Relaxed structures from a DFT study of an O vacancy near the interface of amorphous HfO2 on amorphous In3GaZn2O8

They can include metastable forms and reference structures, such as a clean host or a free molecule. Learned potentials proposed many of the starting structures, and made any amorphous part.

A reaction's end (Ga10H2Hf40In30O159Zn20), relaxed in r2SCAN:
261
Lattice="11 0 0 0 11 0 0 0 26.6804" pbc="T T T"
O 5.285 3.314 0.025
O 4.332 5.776 0.345
In 1.755 9.196 0.277
O 4.14 0.171 0.542
Ga 0.823 4.097 0.719
O 3.555 8.308 0.674
In 9.509 1.966 0.896
H 8.434 3.383 0.918
O 10.441 5.477 0.918
O 0.308 7.833 1.135
Zn 4.807 1.838 1.159
O 6.802 10.06 1.203
O 7.048 5.444 1.395
Zn 6.872 7.455 1.591
In 9.792 9.408 1.798
O 0.797 10.299 1.812
O 0.421 2.69 1.904
O 1.909 5.103 1.924
Zn 5.75 4.138 2.002
In 4.774 9.666 1.982
In 3.643 6.585 2.106
O 8.696 7.636 2.239
O 9.149 0.351 2.371
In 1.68 1.084 2.416
In 8.82 5.097 2.405
Ga 0.663 6.452 2.386
Zn 7.167 0.473 2.458
O 6.277 2.281 2.524
O 3.42 2.227 2.575
O 5.305 7.732 2.799
O 3.061 10.476 3.136
O 9.118 3.169 3.217
O 2.052 7.377 3.226
Zn 3.015 3.95 3.335
O 4.636 5.062 3.333
O 5.707 10.757 3.641
O 10.481 5.858 3.654
In 1.548 9.24 3.835
Zn 4.223 0.955 3.939
O 10.372 9.234 3.949
Zn 7.494 2.537 4.04
In 10.938 3.595 4.166
O 0.624 1.379 4.313
O 7.847 5.631 4.298
In 9.854 0.245 4.496
In 9.108 7.47 4.471
In 5.729 6.554 4.655
O 1.853 4.054 4.829
O 7.909 0.713 4.933
O 7.168 8.103 4.964
In 6.563 9.951 5.404
O 3.418 1.393 5.579
O 3.775 6.934 5.677
O 7.026 3.132 5.806
O 9.792 3.818 5.85
Ga 8.054 4.712 5.945
O 1.817 9.284 5.886
In 1.474 1.163 6.308
In 2.584 5.307 6.319
O 6.222 5.519 6.395
O 9.806 7.898 6.447
O 4.694 9.736 6.425
O 10.588 0.086 6.511
Ga 3.341 8.462 6.614
Zn 5.447 3.606 6.937
Zn 0.17 9.17 6.936
Ga 4.195 0.438 6.971
In 7.599 1.447 7.004
O 7.466 10.38 7.242
O 5.529 1.57 7.453
O 0.98 5.583 7.548
O 3.763 4.218 7.571
O 8.651 5.343 7.62
In 10.547 4.037 7.789
Ga 9.08 7.105 7.906
O 2.668 0.324 7.959
O 0.804 2.283 7.975
O 9.04 2.331 8.151
Zn 6.389 6.056 8.203
O 2.892 8.075 8.364
In 10.274 0.589 8.588
O 7.491 7.625 8.764
O 0.439 9.754 8.827
O 6.284 4.061 8.854
Zn 1.432 6.769 9.025
In 6.982 9.72 9.129
O 10.344 7.058 9.272
Zn 2.096 1.954 9.391
Zn 5.385 1.326 9.464
In 2.574 9.809 9.539
In 4.29 4.466 9.611
O 4.915 10.392 9.629
O 7.245 1.18 9.742
In 7.984 3.372 9.784
O 5.276 6.422 9.842
O 9.024 10.047 9.765
O 3.949 2.444 9.917
O 10.036 4.254 9.859
O 2.634 5.677 10.266
Ga 10.465 8.81 10.256
O 10.418 1.216 10.543
O 1.283 8.041 10.7
O 2.286 0.457 10.769
Ga 9.782 5.935 10.788
In 7.004 7.09 11.001
In 3.774 7.23 11.071
O 1.636 2.977 11.22
O 7.989 5.276 11.177
O 6.601 9.105 11.193
In 8.518 0.576 11.274
O 9.145 7.677 11.358
In 10.591 3.046 11.626
O 3.491 9.157 11.648
Ga 5.104 10.138 11.586
O 8.476 2.702 11.79
Zn 0.739 0.388 11.864
In 3.542 1.93 11.953
O 4.051 4.086 12.092
In 2.023 4.813 12.12
O 10.792 9.701 12.096
O 10.863 5.274 12.191
O 5.413 0.899 12.253
O 5.381 6.78 12.545
In 1.354 8.366 12.782
Zn 8.048 4.243 12.906
In 9.136 8.805 13.129
O 8.058 10.696 13.057
O 10.806 1.512 13.168
O 2.566 6.601 13.216
Ga 4.985 5.117 13.256
O 2.605 0.992 13.584
O 5.2 9.851 13.674
O 6.396 4.11 13.797
O 10.722 7.534 13.899
O 1.224 3.936 13.964
Zn 5.875 8.051 13.985
O 7.725 7.7 14.084
Hf 6.365 0.413 14.211
Zn 3.383 10.363 14.328
O 9.209 4.607 14.406
Hf 10.988 5.616 14.38
Zn 9.787 0.708 14.685
Hf 1.184 2.042 14.685
O 2.24 8.774 14.692
O 4.317 5.291 14.997
O 5.213 1.93 15.089
Hf 3.156 6.988 15.337
O 8.089 0.434 15.404
O 0.489 10.94 15.38
Zn 8.299 6.709 15.572
O 10.436 2.418 15.658
O 4.914 7.973 15.68
Hf 5.819 3.897 15.762
O 1.508 5.918 15.829
O 2.482 2.365 16.211
O 5.863 10.739 16.158
O 10.017 5.96 16.256
O 3.131 10.704 16.286
O 7.489 2.811 16.366
Hf 9.266 3.86 16.403
O 6.947 5.454 16.38
Hf 1.378 9.719 16.638
Hf 4.352 1.185 16.822
O 7.67 7.946 17.051
Hf 5.843 8.934 17.2
Hf 7.816 0.923 17.313
O 4.643 3.424 17.345
O 2.539 7.817 17.293
O 10.83 8.287 17.371
O 0.187 4.116 17.559
Hf 0.68 6.419 17.646
O 9.51 10.663 17.655
Hf 2.071 3.315 17.891
O 9.288 2.078 18.183
O 8.654 4.643 18.191
O 5.954 1.263 18.263
Hf 7.087 6.004 18.347
Hf 9.073 8.788 18.341
O 5.335 7.363 18.416
O 4.531 9.892 18.531
O 7.267 10.033 18.531
O 1.334 10.647 18.455
O 3.388 1.857 18.656
O 2.236 5.183 18.703
O 0.926 2.128 19.086
Hf 10.536 0.547 19.181
Hf 3.625 8.133 19.325
Hf 5.251 2.957 19.398
Hf 10.097 3.668 19.37
O 6.031 4.768 19.367
O 10.716 5.872 19.473
O 8.371 7.157 19.472
O 1.52 7.703 19.725
O 10.038 9.435 20.029
Hf 2.552 0.624 20.061
Hf 5.989 10.714 20.057
O 6.87 2.322 20.406
O 9.835 1.914 20.622
Hf 1.575 5.762 20.611
O 4.554 1.018 20.7
O 8.76 4.471 20.692
O 3.671 6.589 20.658
O 2.783 9.668 20.722
O 5.197 9.043 20.896
O 0.678 0.155 20.96
O 0.513 3.99 20.975
O 4.32 3.631 21.113
Hf 9.36 6.318 21.104
Hf 0.771 9.05 21.195
O 7.418 10.662 21.436
O 2.326 1.886 21.685
Hf 7.535 3.393 21.869
O 0.17 6.954 21.872
Hf 0.313 2.12 21.995
O 8.104 7.597 22.041
Hf 4.446 5.422 22.175
O 6.467 5.094 22.335
O 2.321 5.55 22.498
Hf 4.151 2.107 22.625
Hf 4.041 9.043 22.563
Hf 8.36 9.489 22.632
O 2.08 8.499 22.816
O 10.369 9.392 22.85
O 8.907 5.383 23.023
O 6.235 2.212 23.134
O 8.977 2.537 23.121
O 4.226 10.988 23.07
O 5 7.238 23.185
O 0.444 0.781 23.612
O 4.133 3.991 23.633
O 0.489 3.291 23.696
Hf 7.243 6.535 23.702
Hf 1.434 6.806 23.783
O 7.286 8.613 24.152
O 8.667 10.825 24.306
Hf 9.751 4.159 24.417
Hf 7.568 1.604 24.5
O 3.218 1.831 24.564
O 4.043 9.069 24.738
Hf 10.748 10.268 24.74
O 10.992 5.837 24.835
O 5.822 5.68 25.003
O 2.912 6.245 24.991
Hf 3.979 0.032 25.178
O 6.114 0.233 25.18
Hf 1.125 1.973 25.169
O 7.978 3.433 25.226
O 0.561 8.332 25.218
O 8.452 6.241 25.44
O 1.889 10.731 25.516
Hf 3.91 4.308 25.616
Hf 4.622 7.308 25.602
Hf 7.329 9.74 25.942
O 10.671 3.289 26.074
O 10.703 0.767 26.166
Hf 10.125 7.041 26.217
O 2.216 3.468 26.302
Zn 7.021 4.736 26.277
O 9.312 9.111 26.325
H 8.075 0.998 26.455
O 6.279 8.065 26.481

A reaction's end (Ga10H2Hf40In30O159Zn20), relaxed in r2SCAN:
261
Lattice="11 0 0 0 11 0 0 0 26.6804" pbc="T T T"
H 7.677 1.847 0.169
H 7.621 1.108 0.329
O 4.369 5.682 0.268
In 1.795 9.211 0.274
O 4.116 0.186 0.546
O 3.58 8.258 0.635
Ga 0.889 4.143 0.73
O 10.544 5.469 0.936
Zn 4.866 1.891 1.122
O 0.39 7.835 1.133
O 6.845 10.112 1.114
In 9.874 1.897 1.153
O 7.035 5.215 1.386
Zn 6.849 7.261 1.418
O 8.79 7.429 1.569
In 9.854 9.346 1.779
O 0.829 10.346 1.775
O 1.996 5.108 1.945
In 4.827 9.632 1.929
O 0.665 2.718 1.975
In 3.729 6.525 2.041
In 8.894 5.304 2.339
O 9.202 0.287 2.371
Ga 0.775 6.487 2.41
In 1.85 1.017 2.501
O 6.381 2.202 2.479
Zn 5.942 4.067 2.477
Zn 7.246 0.338 2.572
O 3.563 2.233 2.601
O 5.413 7.677 2.705
O 9.149 3.208 2.772
O 2.192 7.357 3.239
O 3.158 10.409 3.164
Zn 3.037 3.923 3.379
O 4.651 5.077 3.438
O 10.555 5.902 3.667
O 5.782 10.649 3.659
Zn 4.374 0.932 3.931
O 10.41 9.075 3.89
In 1.658 9.182 3.94
Zn 7.738 2.483 3.961
In 10.974 3.572 4.07
O 7.903 5.64 4.219
O 0.638 1.391 4.304
In 9.977 0.084 4.579
In 5.764 6.611 4.657
In 9.262 7.403 4.694
O 8.03 0.703 4.893
O 1.869 3.989 4.88
O 7.288 8.095 4.894
O 3.498 1.39 5.529
In 6.654 9.915 5.452
O 7.023 3.115 5.652
O 9.75 3.733 5.707
O 3.886 6.925 5.777
Ga 8.046 4.697 5.87
O 1.917 9.119 5.991
In 1.538 1.365 6.289
In 2.614 5.308 6.314
O 6.292 5.502 6.352
O 4.783 9.728 6.503
O 10.744 0.096 6.565
O 9.866 8.035 6.575
Ga 3.467 8.425 6.744
Ga 4.244 0.455 6.946
In 7.639 1.484 6.933
Zn 5.471 3.597 6.879
Zn 0.32 9.206 7.06
O 7.564 10.415 7.254
O 5.583 1.588 7.442
O 8.751 5.404 7.476
O 0.974 5.625 7.497
O 3.799 4.206 7.554
In 10.523 4.068 7.724
O 2.701 0.417 7.918
O 0.83 2.384 7.981
Ga 9.091 7.154 7.951
O 9.057 2.358 8.115
Zn 6.448 6.047 8.164
O 3.018 8.097 8.544
In 10.296 0.607 8.596
O 6.348 4.056 8.797
O 7.491 7.645 8.758
O 0.528 9.782 8.939
Zn 1.366 6.717 9.053
In 7.03 9.769 9.144
O 10.343 7.067 9.3
Zn 2.09 2.082 9.424
Zn 5.424 1.356 9.456
In 2.634 9.982 9.513
In 4.351 4.457 9.593
O 4.916 10.432 9.627
O 7.28 1.163 9.763
In 8.009 3.357 9.79
O 10.018 4.287 9.834
O 5.337 6.393 9.776
O 9.076 10.057 9.78
O 3.985 2.461 9.934
O 2.672 5.659 10.211
Ga 10.503 8.811 10.311
O 10.437 1.264 10.537
In 3.751 7.389 10.654
O 2.29 0.555 10.789
Ga 9.763 5.952 10.809
O 1.247 7.897 10.775
In 6.977 7.107 11.04
O 1.637 3.042 11.214
O 7.968 5.296 11.182
O 6.578 9.126 11.173
In 8.565 0.593 11.303
O 9.126 7.697 11.371
In 10.6 3.092 11.642
O 3.454 9.178 11.598
Ga 5.085 10.157 11.596
O 8.485 2.723 11.802
Zn 0.742 0.405 11.872
In 3.547 1.973 11.983
O 4.037 4.106 12.106
In 2.035 4.883 12.09
O 10.813 9.71 12.104
O 10.854 5.292 12.191
O 5.409 0.919 12.261
O 5.24 6.846 12.472
In 1.359 8.359 12.808
Zn 8.066 4.276 12.914
In 9.119 8.81 13.146
O 8.053 10.698 13.067
O 10.769 1.514 13.163
Ga 4.975 5.184 13.219
O 2.257 6.505 13.45
O 2.582 1.003 13.591
O 5.158 9.864 13.658
O 6.393 4.183 13.772
O 1.194 3.916 13.942
O 10.678 7.588 13.951
O 7.658 7.685 14.034
Zn 5.8 8.046 13.958
Hf 6.336 0.421 14.204
O 9.245 4.654 14.393
Hf 0.06 5.668 14.381
Zn 3.354 10.377 14.351
Zn 9.746 0.715 14.688
Hf 1.145 2.056 14.673
O 2.23 8.786 14.725
O 4.314 5.328 14.975
O 5.199 1.961 15.06
O 8.046 0.443 15.412
Hf 3.108 6.97 15.382
O 0.437 10.935 15.376
Zn 8.292 6.738 15.536
O 10.397 2.417 15.673
Hf 5.806 3.929 15.726
O 4.87 7.989 15.676
O 1.517 5.842 15.941
O 5.798 10.756 16.141
O 2.447 2.402 16.197
O 7.475 2.839 16.346
O 10.017 6.004 16.251
O 3.077 10.744 16.305
Hf 9.251 3.902 16.368
O 6.937 5.479 16.357
Hf 1.331 9.741 16.637
Hf 4.305 1.237 16.789
O 7.631 7.974 17.034
Hf 5.795 8.951 17.189
Hf 7.768 0.954 17.311
O 4.629 3.45 17.313
O 2.493 7.836 17.328
O 10.786 8.318 17.389
O 0.117 4.12 17.569
Hf 0.622 6.448 17.672
O 9.46 10.686 17.66
Hf 1.996 3.34 17.876
O 5.889 1.283 18.239
O 9.218 2.08 18.232
O 8.621 4.663 18.166
Hf 7.056 6.018 18.324
Hf 9.018 8.814 18.337
O 5.291 7.378 18.41
O 4.485 9.898 18.54
O 7.212 10.059 18.533
O 1.267 10.671 18.464
O 3.325 1.895 18.636
O 2.178 5.175 18.736
O 0.857 2.15 19.097
Hf 10.462 0.563 19.205
Hf 3.573 8.151 19.312
Hf 5.189 2.985 19.363
Hf 10.044 3.679 19.365
O 6.008 4.777 19.356
O 10.668 5.88 19.481
O 8.335 7.17 19.457
O 1.457 7.719 19.745
Hf 2.471 0.649 20.033
O 9.962 9.46 20.05
Hf 5.924 10.745 20.048
O 6.791 2.305 20.384
Hf 1.52 5.777 20.625
O 3.617 6.604 20.642
O 4.466 1.032 20.684
O 9.764 1.94 20.666
O 8.685 4.496 20.652
O 2.72 9.694 20.725
O 5.143 9.074 20.917
O 0.614 0.176 20.973
O 0.427 4.019 21.013
O 4.253 3.658 21.073
Hf 9.317 6.324 21.092
Hf 0.717 9.07 21.204
O 7.352 10.693 21.441
O 2.238 1.919 21.67
Hf 7.471 3.425 21.805
O 0.104 6.973 21.889
Hf 0.239 2.156 22.023
O 8.071 7.596 22.027
Hf 4.389 5.45 22.146
O 6.416 5.127 22.295
O 2.266 5.586 22.504
Hf 4.05 2.123 22.579
Hf 3.966 9.081 22.562
Hf 8.3 9.498 22.604
O 2.005 8.525 22.831
O 10.298 9.41 22.866
O 8.864 5.348 23.017
O 4.201 0.024 23.079
O 6.145 2.26 23.093
O 8.824 2.602 23.153
O 4.876 7.26 23.203
O 0.339 0.8 23.625
O 4.046 3.997 23.565
Hf 7.233 6.501 23.697
O 0.345 3.303 23.776
Hf 1.333 6.815 23.803
O 7.225 8.578 24.094
O 8.553 10.855 24.327
Hf 7.433 1.647 24.417
O 3.107 1.848 24.521
Hf 9.638 4.207 24.531
O 3.996 9.116 24.752
Hf 10.677 10.235 24.75
O 5.779 5.648 24.914
O 10.937 5.823 24.898
O 2.825 6.25 24.998
Hf 3.927 0.084 25.184
O 6.106 0.242 25.224
Hf 1.028 1.954 25.184
O 0.51 8.331 25.233
O 7.969 3.303 25.444
O 8.433 6.135 25.422
Hf 3.851 4.244 25.54
Hf 4.54 7.279 25.509
O 1.821 10.772 25.515
Hf 7.274 9.646 25.87
O 10.558 0.748 26.168
O 10.577 3.248 26.233
O 9.29 9.15 26.228
O 5.254 3.087 26.349
O 2.153 3.461 26.252
Zn 6.729 4.582 26.278
Hf 10.04 7.069 26.303
O 6.224 8.01 26.405

A reaction's end (Ga10H2Hf40In30O159Zn20), relaxed in r2SCAN:
261
Lattice="11 0 0 0 11 0 0 0 26.6804" pbc="T T T"
O 4.307 5.708 0.335
In 1.719 9.239 0.316
O 5.184 10.857 0.353
Zn 6.165 1.563 0.626
Ga 0.862 4.143 0.741
O 3.488 8.254 0.693
H 8.235 2.873 0.793
O 10.478 5.414 0.944
In 9.69 1.994 1.101
O 0.306 7.84 1.145
Zn 6.835 7.21 1.42
O 7.431 9.801 1.408
O 6.964 5.178 1.456
O 8.771 7.322 1.577
In 9.607 9.395 1.768
In 1.969 1.039 1.909
O 0.589 2.65 1.881
O 0.724 10.293 1.898
Zn 5.553 3.87 2.029
O 1.904 5.11 2.013
In 4.887 9.51 1.959
In 3.636 6.508 2.123
In 8.835 5.217 2.395
Ga 0.693 6.51 2.427
O 9.275 0.411 2.463
O 6.388 2.104 2.528
O 3.553 2.28 2.458
Zn 7.313 0.264 2.719
O 5.383 7.6 2.738
O 3.169 10.466 2.844
O 9.222 3.257 3.076
O 2.097 7.435 3.238
Zn 2.999 3.836 3.386
O 4.625 4.99 3.37
O 5.729 10.595 3.648
Zn 4.326 0.984 3.717
O 10.493 5.962 3.692
In 1.564 9.35 3.692
O 10.252 9.126 3.875
Zn 7.65 2.55 3.96
In 0.009 3.498 4.138
O 0.665 1.382 4.309
O 7.904 5.637 4.303
In 9.963 0.18 4.513
In 5.787 6.485 4.611
In 9.233 7.411 4.682
O 7.969 0.662 4.885
O 1.871 4.005 4.894
O 7.257 8.066 4.88
O 3.503 1.306 5.426
In 6.611 9.873 5.431
O 7.067 3.111 5.716
O 3.839 6.913 5.651
O 1.858 9.309 5.749
O 9.817 3.776 5.801
Ga 8.093 4.683 5.932
In 1.549 1.238 6.235
In 2.624 5.317 6.317
O 6.276 5.496 6.388
O 4.747 9.694 6.437
O 10.663 0.072 6.52
Ga 3.353 8.461 6.521
O 9.892 7.96 6.572
Ga 4.244 0.431 6.864
In 7.64 1.434 6.932
Zn 5.493 3.595 6.91
Zn 0.32 9.203 6.965
O 7.509 10.371 7.237
O 5.571 1.564 7.406
O 1.008 5.58 7.536
O 3.808 4.213 7.555
O 8.732 5.361 7.568
In 10.575 4.031 7.759
O 2.729 0.355 7.888
O 0.842 2.292 7.949
Ga 9.121 7.109 7.969
O 9.051 2.321 8.121
Zn 6.395 6.066 8.194
O 2.839 8.103 8.264
In 10.319 0.595 8.569
O 6.321 4.072 8.834
O 7.508 7.617 8.77
O 0.503 9.777 8.857
Zn 1.459 6.769 9.017
In 7.021 9.735 9.136
O 10.389 7.047 9.313
Zn 5.399 1.316 9.409
Zn 2.139 1.962 9.357
In 2.648 9.83 9.493
In 4.318 4.473 9.6
O 4.936 10.386 9.623
O 7.258 1.151 9.743
In 8.002 3.348 9.771
O 10.037 4.251 9.841
O 5.28 6.439 9.838
O 9.067 10.037 9.757
O 3.987 2.45 9.905
O 2.654 5.671 10.259
Ga 10.515 8.817 10.266
O 10.436 1.22 10.527
O 2.315 0.467 10.736
O 1.332 8.031 10.71
Ga 9.788 5.927 10.804
In 7.012 7.093 11.009
In 3.77 7.226 11.101
O 1.655 2.977 11.209
O 7.993 5.274 11.178
O 6.634 9.121 11.199
In 8.547 0.565 11.274
O 9.153 7.676 11.363
In 10.605 3.045 11.609
O 3.522 9.169 11.64
Ga 5.13 10.145 11.587
Zn 0.771 0.394 11.844
O 8.487 2.696 11.78
In 3.557 1.931 11.941
O 4.063 4.09 12.091
In 2.033 4.81 12.12
O 10.814 9.705 12.089
O 10.87 5.261 12.194
O 5.425 0.904 12.261
O 5.393 6.785 12.552
In 1.362 8.368 12.788
Zn 8.046 4.229 12.904
In 9.143 8.806 13.126
O 8.089 10.711 13.074
O 10.813 1.511 13.153
O 2.581 6.606 13.213
Ga 4.991 5.121 13.259
O 2.6 0.992 13.57
O 5.208 9.86 13.691
O 6.397 4.11 13.809
O 10.727 7.527 13.891
O 1.229 3.941 13.968
Zn 5.876 8.057 14.002
O 7.727 7.714 14.09
Hf 6.357 0.433 14.223
Zn 3.381 10.371 14.334
O 9.2 4.611 14.409
Hf 10.981 5.612 14.386
Zn 9.768 0.718 14.668
Hf 1.175 2.042 14.682
O 2.236 8.78 14.697
O 4.307 5.302 14.995
O 5.195 1.942 15.1
Hf 3.144 6.994 15.346
O 8.069 0.476 15.41
O 0.468 10.944 15.38
Zn 8.284 6.717 15.579
O 10.427 2.43 15.651
O 4.897 7.983 15.69
Hf 5.8 3.912 15.773
O 1.496 5.927 15.845
O 2.461 2.372 16.218
O 5.852 10.764 16.181
O 10.002 5.97 16.257
O 3.115 10.715 16.291
O 7.466 2.834 16.384
Hf 9.254 3.867 16.412
O 6.916 5.479 16.384
Hf 1.359 9.737 16.649
Hf 4.327 1.206 16.837
O 7.636 7.964 17.053
Hf 5.81 8.951 17.217
Hf 7.778 0.944 17.324
O 2.516 7.835 17.31
O 4.613 3.443 17.35
O 10.804 8.304 17.371
O 0.158 4.129 17.569
Hf 0.652 6.434 17.662
O 9.469 10.692 17.653
Hf 2.044 3.333 17.896
O 9.259 2.102 18.193
O 8.631 4.668 18.19
O 5.919 1.287 18.29
Hf 7.068 6.027 18.349
Hf 9.042 8.817 18.331
O 5.301 7.393 18.439
O 4.49 9.912 18.549
O 1.298 10.67 18.465
O 7.227 10.047 18.551
O 3.357 1.877 18.668
O 2.195 5.195 18.728
O 0.901 2.146 19.092
Hf 10.496 0.572 19.192
Hf 3.575 8.151 19.335
Hf 5.212 3 19.417
Hf 10.072 3.688 19.387
O 5.992 4.809 19.363
O 10.682 5.877 19.492
O 8.345 7.196 19.48
O 1.464 7.72 19.734
O 10.002 9.482 20.005
Hf 2.499 0.66 20.075
Hf 5.921 10.725 20.065
O 6.839 2.411 20.418
O 9.816 1.938 20.633
Hf 1.519 5.78 20.641
O 4.51 1.052 20.723
O 8.723 4.518 20.678
O 3.608 6.615 20.673
O 2.718 9.693 20.725
O 5.12 9.074 20.942
O 0.628 0.182 20.992
O 0.468 3.987 21.02
O 4.255 3.694 21.116
Hf 9.301 6.356 21.122
Hf 0.7 9.072 21.193
O 7.337 10.698 21.457
O 2.268 1.929 21.695
Hf 7.494 3.494 21.874
O 0.096 6.985 21.878
Hf 0.266 2.125 22.049
O 8.006 7.597 22.068
Hf 4.377 5.485 22.206
O 6.398 5.18 22.347
O 2.244 5.62 22.54
Hf 4.087 2.158 22.626
Hf 3.909 9.106 22.58
Hf 8.216 9.486 22.662
O 1.965 8.541 22.816
O 10.226 9.405 22.823
O 8.854 5.37 23.041
O 4.072 0.032 23.091
O 6.175 2.322 23.097
O 8.947 2.556 23.088
O 4.829 7.317 23.269
O 4.065 4.045 23.631
O 0.591 0.681 23.743
O 0.441 3.257 23.753
Hf 7.222 6.533 23.77
Hf 1.342 6.861 23.837
O 7.255 8.591 24.249
O 8.6 10.873 24.284
Hf 7.516 1.636 24.384
Hf 9.736 4.184 24.482
O 3.254 1.889 24.591
Hf 10.515 10.254 24.732
O 6.107 0.163 24.774
O 3.801 9.155 24.817
O 10.883 5.933 24.887
O 5.754 5.722 25.012
O 2.791 6.271 25.046
Hf 4.085 0.096 25.213
O 7.963 3.417 25.218
Hf 1.138 1.953 25.266
O 0.595 8.524 25.266
O 8.368 6.158 25.496
Hf 3.941 4.234 25.63
Hf 4.466 7.32 25.582
Hf 7.154 9.797 26.029
O 10.662 3.246 26.119
O 10.719 0.668 26.202
O 9.231 9.123 26.197
O 2.205 3.521 26.301
Zn 6.948 4.687 26.278
O 2.347 0.285 26.443
H 7.573 0.976 26.422
Hf 9.967 7.088 26.372
O 5.365 3.18 26.603
O 6.073 8.17 26.557
